Computed properties of Fr3Ag3Sb2 (R-3m)

The starting structure is a guess, made by putting other elements into another crystal's structure, with its cell estimated from like compounds, by learned potentials and a fit to DFT's volumes.

Method
We optimised the atoms and lattice with plane-wave HSE06 in our DFT code, keeping the symmetry. For comparison we relaxed it with r2SCAN (our DFT code), r2SCAN+SOC (our DFT code) and the machine-learned potential PET-MAD-S 1.6.

Computing times, on virtual CPUs of a shared AMD EPYC server
Method | k-points | One run
HSE06 (our DFT code) | 3×3×3 | 49 s on 2 CPUs
r2SCAN (our DFT code) | 5×5×5 | 70 s on 1 CPU
r2SCAN+SOC (our DFT code) | 5×5×5 | 85 s on 2 CPUs
DD-r2SCANH (VASP) | 3×3×3 | not given
PET-MAD-S 1.6 | n/a | under 1 s on 1 CPU
One run is the wall time to compute the 8-atom cell from scratch, at fixed geometry with those k-points, plus any analysis of its bands, orbitals and charges, which differs between methods. One run of DD-r2SCANH (VASP) leaves out the run for its permittivity. Semilocal runs correct the energies, forces and stresses of HSE06 (our DFT code) for a coarse k-mesh, and a single run's time leaves them out.

Properties
Property | Method and value
Band gap (eV) | HSE06 gives 1.81, r2SCAN gives 1.59, r2SCAN+SOC gives 1.56
Formation energy (eV/atom) | HSE06 gives −0.363, r2SCAN gives −0.388, r2SCAN+SOC gives −0.391, PET-MAD-S 1.6 gives −0.354
Volume per atom (Å³) | HSE06 gives 40.29, r2SCAN gives 39.46, r2SCAN+SOC gives 39.26, PET-MAD-S 1.6 gives 39.25
Bulk modulus (GPa) | HSE06 gives 15, r2SCAN gives 17, PET-MAD-S 1.6 gives 16
Harmonic-mean hole mass (m_e) | r2SCAN gives 0.71, r2SCAN+SOC gives 0.76
Shear modulus (GPa) | HSE06 gives 5, r2SCAN gives 6, PET-MAD-S 1.6 gives 5

N12 in the program VASP disagrees on the formation energy, giving −0.207 eV/atom.

Stability
At 0 K, PBEsol in our DFT code finds a vibration that is very soft or unstable.

Structure
data_Fr3Ag3Sb2
_symmetry_space_group_name_H-M 'R-3m'
_symmetry_Int_Tables_number 166
_cell_length_a 6.9
_cell_length_b 6.9
_cell_length_c 23.453
_cell_angle_alpha 90
_cell_angle_beta 90
_cell_angle_gamma 120
loop_
_atom_site_label
_atom_site_fract_x
_atom_site_fract_y
_atom_site_fract_z
Ag1 0 0.5 0.5
Sb1 0 0 0.2451
Fr1 0 0 0
Fr2 0 0 0.412